Relaxed structures from a DFT study of gaseous HfCl3(Me-amd); name: trichloro(N,N'-dimethylacetamidinato)hafnium

They can include metastable forms and fragments. An ion may have rearranged or come apart. Learned potentials proposed many of the starting structures.

The neutral form of HfCl3(Me-amd) (4 C, 3 Cl, 9 H, 1 Hf and 2 N atoms, singlet), relaxed in ωB97X-D3(BJ):
19
pbc="F F F"
Hf -1.779 -0.373 1.206
Cl -1.85 1.106 3.037
Cl -1.863 -2.632 1.826
Cl -3.899 0.009 0.207
C 1.615 -0.292 1.859
N 0.414 -0.229 1.054
C 0.384 0.054 -0.235
C 1.577 0.331 -1.1
N -0.871 0.075 -0.699
C -1.203 0.361 -2.079
H 2.274 -1.122 1.552
H 1.326 -0.463 2.905
H 2.189 0.649 1.823
H 1.501 1.346 -1.518
H 2.518 0.24 -0.546
H 1.588 -0.371 -1.947
H -0.846 1.357 -2.392
H -0.781 -0.391 -2.768
H -2.295 0.344 -2.185

The cation of HfCl3(Me-amd) (4 C, 3 Cl, 9 H, 1 Hf and 2 N atoms, charge +1, doublet), relaxed in ωB97X-D3(BJ):
19
pbc="F F F"
Hf -0.08 -0.53 2.248
Cl 1.04 1.185 3.303
Cl 0.964 -2.579 2.411
Cl -2.195 -0.721 3.181
C -2.438 0.179 -0.241
N -1.089 -0.002 0.249
C 0 0.124 -0.515
C 0.047 0.458 -1.969
N 1.057 -0.112 0.272
C 2.43 -0.081 -0.149
H -3.143 -0.013 0.575
H -2.568 1.212 -0.607
H -2.636 -0.512 -1.077
H 0.476 -0.387 -2.53
H -0.951 0.673 -2.368
H 0.691 1.335 -2.135
H 2.936 0.722 0.416
H 2.557 0.075 -1.228
H 2.903 -1.027 0.164

The anion of HfCl3(Me-amd) (4 C, 3 Cl, 9 H, 1 Hf and 2 N atoms, charge -1, doublet), relaxed in ωB97X-D3(BJ):
19
pbc="F F F"
Hf -1.72 -0.742 0.749
Cl -1.357 -0.949 3.118
Cl -2.574 -2.94 0.062
Cl -3.844 0.434 0.433
C -0.715 2.372 0.067
N -0.661 0.941 0.152
C 0.418 0.225 -0.393
C 1.837 0.673 -0.157
N 0.059 -1.126 -0.246
C 0.874 -2.171 -0.797
H 0.038 2.872 0.71
H -1.71 2.716 0.392
H -0.557 2.731 -0.97
H 2.548 0.082 -0.754
H 1.97 1.733 -0.426
H 2.117 0.559 0.915
H 1.086 -2.005 -1.873
H 1.849 -2.275 -0.279
H 0.342 -3.13 -0.703

The neutral form of HfCl2(Me-amd) (4 C, 2 Cl, 9 H, 1 Hf and 2 N atoms, doublet), relaxed in ωB97X-D3(BJ):
18
pbc="F F F"
Hf 0.221 0.111 -2.243
Cl -0.44 2.329 -2.708
Cl 0.902 -1.307 -4.009
C -2.265 -0.943 -0.182
N -0.887 -0.687 -0.555
C 0.023 -0.207 0.293
C -0.241 0.185 1.72
N 1.198 -0.015 -0.311
C 2.335 0.563 0.377
H -2.784 -0.039 0.18
H -2.336 -1.722 0.596
H -2.805 -1.305 -1.067
H 0.543 -0.224 2.373
H -0.207 1.282 1.81
H -1.219 -0.167 2.069
H 2.681 -0.084 1.202
H 2.118 1.563 0.791
H 3.163 0.668 -0.337

The cation of HfCl2(Me-amd) (4 C, 2 Cl, 9 H, 1 Hf and 2 N atoms, charge +1, singlet), relaxed in ωB97X-D3(BJ):
18
pbc="F F F"
Hf -0.799 0.809 1.91
Cl 0.368 0.605 3.887
Cl -2.829 1.896 1.95
C -1.108 -2.191 0.37
N -0.684 -0.816 0.625
C 0.099 -0.107 -0.21
C 0.636 -0.625 -1.503
N 0.349 1.147 0.221
C 1.172 2.091 -0.529
H -1.674 -2.262 -0.571
H -0.243 -2.871 0.334
H -1.763 -2.513 1.188
H 0.146 -0.087 -2.332
H 1.714 -0.418 -1.569
H 0.462 -1.699 -1.624
H 0.77 2.248 -1.541
H 1.171 3.055 -0.006
H 2.212 1.739 -0.6

The anion of HfCl2(Me-amd) (4 C, 2 Cl, 9 H, 1 Hf and 2 N atoms, charge -1, singlet), relaxed in ωB97X-D3(BJ):
18
pbc="F F F"
Hf 0.351 0.141 -2.222
Cl 2.194 1.444 -3.135
Cl -1.396 -0.387 -3.833
C -2.078 -1.227 -0.281
N -0.708 -0.877 -0.572
C 0.059 -0.233 0.305
C -0.366 0.077 1.72
N 1.241 0.113 -0.201
C 2.176 0.939 0.526
H -2.681 -0.364 0.059
H -2.152 -2.023 0.485
H -2.54 -1.605 -1.204
H 0.502 0.119 2.393
H -0.864 1.059 1.739
H -1.075 -0.675 2.093
H 2.616 0.407 1.392
H 1.726 1.882 0.891
H 2.996 1.209 -0.154
